Relaxed structures: P6/mmm TaB2(0001) on R-3m Ba3P2O8(01-15)

7 cells of TaB2(0001) on 1 of Ba3P2O8(01-15), with [1-100] along [2-1-10]; the film is strained by +4.4% and −1.3% in the plane and −1.1% along its normal. The learned potential PET-MAD placed the film on the substrate, for up to three pairs of terminations. DFT then relaxed up to 6 Å on each side of the interface, with the rest of the substrate held and the rest of the film rigid, and the same atoms of each slab alone.

The interface (56 B, 18 Ba, 48 O, 12 P and 28 Ta atoms), relaxed in r2SCAN+rVV10:
162
Lattice="5.575 0 0 -2.7875 10.644 0 0 0 44.8" pbc="T T F"
O 0.42 1.7 6.746
O 1.255 5.199 6.839
O -1.325 5.094 6.977
O 2.864 9.874 7.365
Ba 2.609 3.121 7.672
P -0.002 5.345 7.697
P 0.131 0.714 7.856
Ba 2.802 7.083 7.916
Ba 0.064 9.55 7.89
O -0.024 6.863 8.164
O 4.357 1.027 8.588
O 1.304 0.859 8.896
O 0.115 4.442 8.949
O 2.803 5.55 9.983
O -1.509 8.718 10.007
O 1.534 8.732 9.982
O 2.787 3.064 10.46
Ba -0.016 2.567 10.755
P 2.796 8.924 10.867
Ba 0.005 6.67 10.954
P 2.788 4.487 11.088
Ba 2.78 0.219 11.173
O 2.779 10.374 11.419
O 1.528 4.659 11.977
O 4.047 4.659 11.977
O 2.788 7.915 12.023
O 1.528 1.723 13.146
O 4.047 1.723 13.146
O 0 9.111 13.101
O 0 6.659 13.709
P 2.787 1.925 14.023
Ba 2.787 6.189 14.016
Ba 2.788 10.338 14.142
Ba 0 3.843 14.267
P 0 8.106 14.261
O 2.787 3.372 14.575
O -1.26 8.309 15.137
O 1.26 8.309 15.137
O 2.788 0.921 15.183
O 0 2.117 16.261
O -1.26 5.373 16.306
O 1.26 5.373 16.306
O 2.787 10.309 16.869
P 0 5.575 17.183
Ba 0 9.839 17.177
Ba 2.788 3.344 17.302
P 0 1.112 17.421
Ba 2.787 7.493 17.428
O 0 7.022 17.735
O 1.26 1.315 18.298
O 4.315 1.315 18.298
O 0 4.571 18.343
O 2.787 5.767 19.421
O -1.528 9.023 19.467
O 1.528 9.023 19.467
O 2.792 3.302 20.027
Ba 0.01 2.854 20.313
P 2.787 9.234 20.343
Ba 0.003 6.987 20.478
P 2.81 4.755 20.579
Ba 2.798 0.501 20.654
O 0.011 0.049 20.875
O 4.076 4.951 21.442
O 1.554 4.947 21.468
O 2.749 8.248 21.521
O 4.241 2.057 22.543
O -0.201 9.386 22.683
O 1.768 1.983 22.954
O -0.091 6.92 23.198
P 3.139 2.172 23.635
Ba 2.758 6.457 23.561
Ba 2.805 10.502 23.602
Ba 0.189 4.106 23.707
P -0.122 8.345 23.805
O 3.249 3.568 24.31
O 3.442 1.038 24.63
O 1.162 8.555 24.627
O -1.378 8.443 24.748
Ta 3.775 0.895 26.761
Ta 3.747 3.923 26.752
Ta 1.084 8.454 26.817
Ta 0.979 2.396 26.903
Ta 1.001 5.428 26.907
Ta -1.74 6.961 26.854
Ta -1.755 9.995 26.881
B 0.045 0.868 28.338
B 1.971 0.865 28.341
B 2.861 2.386 28.325
B 4.71 2.389 28.315
B 0.031 3.907 28.342
B -0.851 5.428 28.336
B 2.869 5.429 28.338
B -0.786 8.476 28.326
B 2.861 8.48 28.343
B 0.101 9.997 28.323
B 1.955 9.998 28.32
B 1.967 3.913 28.351
B 0.084 6.961 28.351
B 1.978 6.96 28.351
Ta 3.795 0.87 29.999
Ta 1.011 2.394 29.991
Ta 3.8 3.901 29.991
Ta 1.013 5.432 29.99
Ta -1.76 6.956 29.986
Ta 1.02 8.479 30.004
Ta -1.761 9.987 29.994
B 0.08 0.87 31.628
B 1.952 0.87 31.629
B 2.867 2.391 31.628
B 4.739 2.39 31.629
B 0.08 3.912 31.628
B 1.952 3.911 31.629
B -0.836 5.431 31.629
B 2.867 5.432 31.628
B 0.08 6.953 31.628
B 1.952 6.952 31.629
B -0.836 8.473 31.629
B 2.867 8.473 31.628
B 0.08 9.994 31.628
B 1.952 9.993 31.629
Ta 3.803 0.87 33.266
Ta 1.016 2.39 33.266
Ta 3.803 3.911 33.266
Ta 1.016 5.432 33.266
Ta -1.772 6.952 33.266
Ta 1.016 8.473 33.266
Ta -1.772 9.993 33.266
B 0.078 0.869 34.886
B 1.954 0.87 34.886
B 2.866 2.39 34.886
B 4.741 2.39 34.886
B 0.078 3.91 34.886
B 1.954 3.911 34.886
B -0.834 5.431 34.886
B 2.866 5.431 34.886
B 0.078 6.952 34.886
B 1.954 6.952 34.886
B -0.834 8.473 34.886
B 2.866 8.472 34.886
B 0.078 9.993 34.886
B 1.954 9.993 34.886
Ta 3.803 0.867 36.505
Ta 1.015 2.388 36.505
Ta 3.803 3.908 36.505
Ta 1.016 5.429 36.505
Ta -1.772 6.949 36.505
Ta 1.015 8.47 36.505
Ta -1.772 9.99 36.505
B 0.073 0.869 38.112
B 1.96 0.867 38.109
B 2.861 2.389 38.112
B 4.748 2.387 38.109
B 0.073 3.91 38.112
B 1.96 3.908 38.109
B -0.827 5.429 38.109
B 2.861 5.431 38.112
B 1.96 6.949 38.109
B 0.073 6.951 38.112
B -0.827 8.47 38.109
B 2.861 8.472 38.112
B 0.073 9.992 38.112
B 1.96 9.99 38.109

The slab of R-3m Ba3P2O8(01-15) alone (18 Ba, 48 O and 12 P atoms), relaxed in r2SCAN+rVV10:
78
Lattice="5.575 0 0 -2.7875 10.644 0 0 0 32" pbc="T T F"
O 0.42 1.7 7.023
O 1.255 5.199 7.116
O -1.325 5.094 7.254
O 2.864 9.874 7.643
Ba 2.609 3.121 7.949
P -0.002 5.345 7.974
P 0.131 0.714 8.134
Ba 2.802 7.083 8.194
Ba 0.064 9.55 8.167
O -0.024 6.863 8.441
O 4.357 1.027 8.865
O 1.304 0.859 9.173
O 0.115 4.442 9.226
O 2.803 5.55 10.26
O -1.509 8.718 10.284
O 1.534 8.732 10.259
O 2.787 3.064 10.738
Ba -0.016 2.567 11.032
P 2.796 8.924 11.144
Ba 0.005 6.67 11.231
P 2.788 4.487 11.366
Ba 2.78 0.219 11.45
O 2.779 10.374 11.696
O 1.528 4.659 12.254
O 4.047 4.659 12.254
O 2.788 7.915 12.3
O 1.528 1.723 13.423
O 4.047 1.723 13.423
O 0 9.111 13.378
O 0 6.659 13.986
P 2.787 1.925 14.3
Ba 2.787 6.189 14.293
Ba 2.788 10.338 14.419
Ba 0 3.843 14.544
P 0 8.106 14.538
O 2.787 3.372 14.852
O -1.26 8.309 15.415
O 1.26 8.309 15.415
O 2.788 0.921 15.46
O 0 2.117 16.538
O -1.26 5.373 16.584
O 1.26 5.373 16.584
O 2.787 10.309 17.146
P 0 5.575 17.46
Ba 0 9.839 17.454
Ba 2.788 3.344 17.579
P 0 1.112 17.698
Ba 2.787 7.493 17.705
O 0 7.022 18.012
O 1.26 1.315 18.575
O 4.315 1.315 18.575
O 0 4.571 18.62
O 2.787 5.767 19.698
O -1.528 9.023 19.744
O 1.528 9.023 19.744
O 2.792 3.306 20.3
Ba 0.005 2.817 20.552
P 2.787 9.195 20.632
Ba -0.007 7.01 20.763
P 2.778 4.756 20.854
Ba 2.799 0.473 20.956
O 2.788 10.62 21.256
O 4.042 4.946 21.738
O 1.509 4.96 21.718
O 2.776 8.135 21.742
O 1.483 2.168 22.824
O -0.1 9.239 22.766
O 4.009 2.016 23.111
O 0.023 6.816 23.55
Ba -0.061 4.126 23.835
Ba 2.778 6.595 23.809
P 2.662 2.31 23.857
P 0.003 8.334 24.02
Ba -2.629 10.553 24.031
O 2.71 3.79 24.354
O 1.321 8.576 24.751
O -1.259 8.489 24.867
O 2.394 1.315 24.962

The strained slab of P6/mmm TaB2(0001) alone (56 B and 28 Ta atoms), relaxed in r2SCAN+rVV10:
84
Lattice="5.575 0 0 -2.7875 10.644 0 0 0 25.6" pbc="T T F"
Ta 3.765 0.843 7.204
Ta 0.977 2.364 7.204
Ta 3.765 3.884 7.204
Ta 0.977 5.405 7.204
Ta -1.81 6.925 7.204
Ta 0.977 8.446 7.204
Ta -1.81 9.967 7.204
B 0.035 0.843 8.684
B 1.92 0.843 8.684
B 2.822 2.364 8.684
B 4.707 2.364 8.684
B 0.035 3.884 8.684
B 1.92 3.884 8.684
B -0.868 5.405 8.684
B 2.822 5.405 8.684
B 0.035 6.926 8.684
B 1.92 6.925 8.684
B -0.868 8.446 8.684
B 2.822 8.446 8.684
B 0.035 9.967 8.684
B 1.92 9.966 8.684
Ta 3.765 0.843 10.34
Ta 0.977 2.364 10.34
Ta 3.765 3.884 10.34
Ta 0.977 5.405 10.34
Ta -1.81 6.925 10.34
Ta 0.977 8.446 10.34
Ta -1.81 9.967 10.34
B 0.041 0.844 11.979
B 1.913 0.843 11.979
B 2.829 2.364 11.979
B 4.701 2.363 11.979
B 0.041 3.885 11.979
B 1.913 3.884 11.979
B -0.874 5.405 11.979
B 2.829 5.405 11.979
B 0.041 6.926 11.979
B 1.913 6.925 11.979
B -0.874 8.446 11.979
B 2.829 8.446 11.979
B 0.041 9.967 11.979
B 1.913 9.966 11.979
Ta 3.765 0.843 13.616
Ta 0.977 2.364 13.616
Ta 3.765 3.884 13.616
Ta 0.977 5.405 13.616
Ta -1.81 6.925 13.616
Ta 0.977 8.446 13.616
Ta -1.81 9.966 13.616
B 0.04 0.842 15.237
B 1.915 0.843 15.236
B 2.828 2.363 15.237
B 4.703 2.363 15.236
B 0.04 3.884 15.237
B 1.915 3.884 15.236
B -0.872 5.404 15.236
B 2.828 5.404 15.237
B 0.04 6.925 15.237
B 1.915 6.925 15.236
B -0.872 8.446 15.236
B 2.828 8.445 15.237
B 0.04 9.966 15.237
B 1.915 9.966 15.236
Ta 3.765 0.84 16.855
Ta 0.977 2.361 16.855
Ta 3.765 3.881 16.855
Ta 0.977 5.402 16.855
Ta -1.811 6.922 16.855
Ta 0.977 8.443 16.855
Ta -1.811 9.963 16.855
B 0.035 0.842 18.462
B 1.922 0.84 18.459
B 2.822 2.363 18.462
B 4.709 2.361 18.459
B 0.035 3.883 18.462
B 1.922 3.881 18.459
B -0.866 5.402 18.459
B 2.822 5.404 18.462
B 0.035 6.924 18.462
B 1.922 6.922 18.459
B -0.866 8.443 18.459
B 2.822 8.445 18.462
B 0.035 9.965 18.462
B 1.922 9.963 18.459

The interface (56 B, 18 Ba, 48 O, 12 P and 28 Ta atoms), relaxed in r2SCAN+rVV10:
162
Lattice="5.575 0 0 -2.7875 10.644 0 0 0 44.8" pbc="T T F"
O 0.42 1.7 6.815
O 1.255 5.199 6.909
O -1.325 5.094 7.046
O 2.864 9.874 7.435
Ba 2.609 3.121 7.742
P -0.002 5.345 7.766
P 0.131 0.714 7.926
Ba 2.802 7.083 7.986
Ba 0.064 9.55 7.96
O -0.024 6.863 8.233
O 4.357 1.027 8.658
O 1.304 0.859 8.966
O 0.115 4.442 9.018
O 2.803 5.55 10.053
O -1.509 8.718 10.076
O 1.534 8.732 10.052
O 2.787 3.064 10.53
Ba -0.016 2.567 10.825
P 2.796 8.924 10.936
Ba 0.005 6.67 11.024
Ba 2.78 0.219 11.243
P 2.788 4.487 11.158
O 2.779 10.374 11.488
O 1.528 4.659 12.047
O 4.047 4.659 12.047
O 2.788 7.915 12.092
O 1.528 1.723 13.216
O 4.047 1.723 13.216
O 0 9.111 13.17
O 0 6.659 13.779
P 2.787 1.925 14.093
Ba 2.787 6.189 14.086
Ba 2.788 10.338 14.211
Ba 0 3.843 14.337
P 0 8.106 14.33
O 2.787 3.372 14.644
O -1.26 8.309 15.207
O 1.26 8.309 15.207
O 2.788 0.921 15.253
O 0 2.117 16.331
O -1.26 5.373 16.376
O 1.26 5.373 16.376
O 2.787 10.309 16.939
Ba 0 9.839 17.246
P 0 5.575 17.253
Ba 2.788 3.344 17.372
P 0 1.112 17.49
Ba 2.787 7.493 17.497
O 0 7.022 17.805
O 1.26 1.315 18.367
O 4.315 1.315 18.367
O 0 4.571 18.413
O 2.787 5.767 19.491
O -1.528 9.023 19.537
O 1.528 9.023 19.537
O 2.802 3.318 20.129
Ba 0.03 2.875 20.402
P 2.789 9.189 20.428
Ba 0.011 6.99 20.537
Ba 2.815 0.492 20.64
P 2.815 4.779 20.671
O 2.787 10.628 21.017
O 4.095 4.979 21.516
O 2.757 8.123 21.525
O 1.561 4.972 21.569
O -0.317 9.362 22.556
O 4.278 2.068 22.68
O 1.761 1.953 22.845
O -0.088 6.969 23.358
P 3.054 2.324 23.58
Ba 2.852 6.533 23.708
P 0.097 8.463 23.713
Ba 0.199 0.056 23.751
Ba 0.146 4.219 23.912
O 2.997 3.769 24.023
O 1.513 8.691 24.156
O 3.279 1.295 24.787
O -0.958 8.815 24.862
B 3.617 1.332 26.28
B -1.051 8.848 26.368
B 0.779 2.817 26.628
B -1.071 5.839 26.622
B 0.826 5.844 26.619
B 1.586 1.305 26.7
B 4.536 2.841 26.69
B 1.711 4.35 26.669
B 3.608 4.346 26.656
B 3.561 7.32 26.74
B 1.751 7.352 26.675
B 1.756 10.408 26.697
B -2.032 10.453 26.717
B 0.898 8.88 26.768
Ta 2.658 2.798 28.237
Ta -0.129 10.425 28.168
Ta -0.146 1.293 28.334
Ta -0.133 4.33 28.318
Ta 2.658 5.84 28.335
Ta -0.133 7.386 28.253
Ta 2.663 8.9 28.3
B -1.053 8.903 29.842
B 1.711 1.284 29.863
B 3.572 1.285 29.851
B 0.804 2.806 29.887
B 4.487 2.812 29.898
B 1.716 4.321 29.887
B 3.592 4.322 29.889
B -1.064 5.858 29.884
B 0.807 5.86 29.883
B 1.725 7.381 29.884
B 3.607 7.375 29.897
B 0.816 8.901 29.87
B -1.979 10.414 29.882
B 1.711 10.41 29.882
Ta -0.132 1.291 31.512
Ta 2.656 2.811 31.512
Ta -0.132 4.332 31.512
Ta 2.656 5.852 31.512
Ta -0.132 7.373 31.512
Ta 2.656 8.893 31.512
Ta -0.132 10.414 31.512
B 1.719 1.291 33.15
B 3.592 1.29 33.15
B 0.804 2.811 33.15
B 4.507 2.812 33.15
B 1.719 4.332 33.15
B 3.592 4.332 33.15
B -1.068 5.853 33.15
B 0.804 5.852 33.15
B 1.719 7.373 33.15
B 3.592 7.373 33.15
B -1.068 8.894 33.15
B 0.804 8.893 33.15
B -1.983 10.414 33.15
B 1.719 10.415 33.15
Ta -0.134 1.289 34.778
Ta 2.654 2.81 34.778
Ta -0.134 4.33 34.778
Ta 2.654 5.851 34.778
Ta -0.134 7.371 34.778
Ta 2.654 8.892 34.778
Ta -0.134 10.412 34.778
B 1.722 1.289 36.45
B 4.51 2.81 36.45
B 1.722 4.33 36.45
B -1.065 5.851 36.45
B 1.722 7.372 36.45
B -1.065 8.892 36.45
B 1.722 10.413 36.45
B 3.59 1.29 36.45
B 0.802 2.811 36.45
B 3.59 4.331 36.45
B 0.802 5.852 36.45
B 3.59 7.372 36.45
B 0.802 8.893 36.45
B -1.985 10.413 36.45
Ta -0.13 1.29 37.992
Ta 2.658 2.811 37.992
Ta -0.13 4.331 37.992
Ta 2.658 5.852 37.992
Ta -0.13 7.372 37.992
Ta 2.658 8.893 37.992
Ta -0.13 10.414 37.992

The strained slab of P6/mmm TaB2(0001) alone (56 B and 28 Ta atoms), relaxed in r2SCAN+rVV10:
84
Lattice="5.575 0 0 -2.7875 10.644 0 0 0 25.6" pbc="T T F"
B 1.719 1.287 7.118
B 3.598 1.287 7.118
B 0.812 2.808 7.118
B 4.508 2.807 7.118
B 1.72 4.328 7.118
B 3.599 4.327 7.118
B -1.068 5.849 7.118
B 0.811 5.848 7.118
B 1.72 7.369 7.118
B 3.599 7.369 7.118
B -1.067 8.889 7.118
B 0.812 8.889 7.118
B -1.976 10.409 7.118
B 1.72 10.411 7.118
Ta -0.128 1.287 8.762
Ta 2.659 2.807 8.761
Ta -0.128 4.328 8.762
Ta 2.659 5.848 8.762
Ta -0.128 7.369 8.762
Ta 2.659 8.889 8.762
Ta -0.128 10.41 8.761
B 1.72 1.286 10.35
B 3.599 1.287 10.35
B 0.811 2.807 10.35
B 4.508 2.807 10.35
B 1.72 4.328 10.35
B 3.599 4.328 10.35
B -1.067 5.848 10.35
B 0.811 5.849 10.35
B 1.72 7.369 10.35
B 3.599 7.369 10.35
B -1.067 8.889 10.35
B 0.811 8.89 10.35
B -1.976 10.41 10.35
B 1.72 10.41 10.35
Ta -0.128 1.287 11.984
Ta 2.659 2.807 11.984
Ta -0.128 4.328 11.984
Ta 2.659 5.848 11.984
Ta -0.128 7.369 11.984
Ta 2.659 8.89 11.984
Ta -0.128 10.41 11.984
B 1.723 1.287 13.621
B 3.595 1.287 13.621
B 0.808 2.807 13.621
B 4.511 2.808 13.621
B 1.723 4.328 13.621
B 3.595 4.328 13.621
B -1.065 5.849 13.621
B 0.808 5.848 13.621
B 1.723 7.37 13.621
B 3.595 7.369 13.621
B -1.065 8.89 13.621
B 0.808 8.889 13.621
B -1.98 10.41 13.621
B 1.723 10.411 13.621
Ta -0.13 1.285 15.249
Ta 2.657 2.806 15.249
Ta -0.13 4.326 15.249
Ta 2.657 5.847 15.249
Ta -0.13 7.367 15.249
Ta 2.657 8.888 15.249
Ta -0.13 10.409 15.249
B 1.726 1.285 16.921
B 3.593 1.286 16.922
B 0.806 2.807 16.922
B 4.513 2.806 16.921
B 1.726 4.327 16.921
B 3.593 4.327 16.922
B -1.062 5.847 16.921
B 0.806 5.848 16.922
B 1.726 7.368 16.921
B 3.593 7.368 16.922
B -1.062 8.888 16.921
B 0.806 8.889 16.922
B -1.982 10.409 16.922
B 1.726 10.409 16.921
Ta -0.126 1.286 18.463
Ta 2.661 2.807 18.463
Ta -0.126 4.327 18.463
Ta 2.661 5.848 18.463
Ta -0.126 7.368 18.463
Ta 2.661 8.889 18.463
Ta -0.126 10.41 18.463
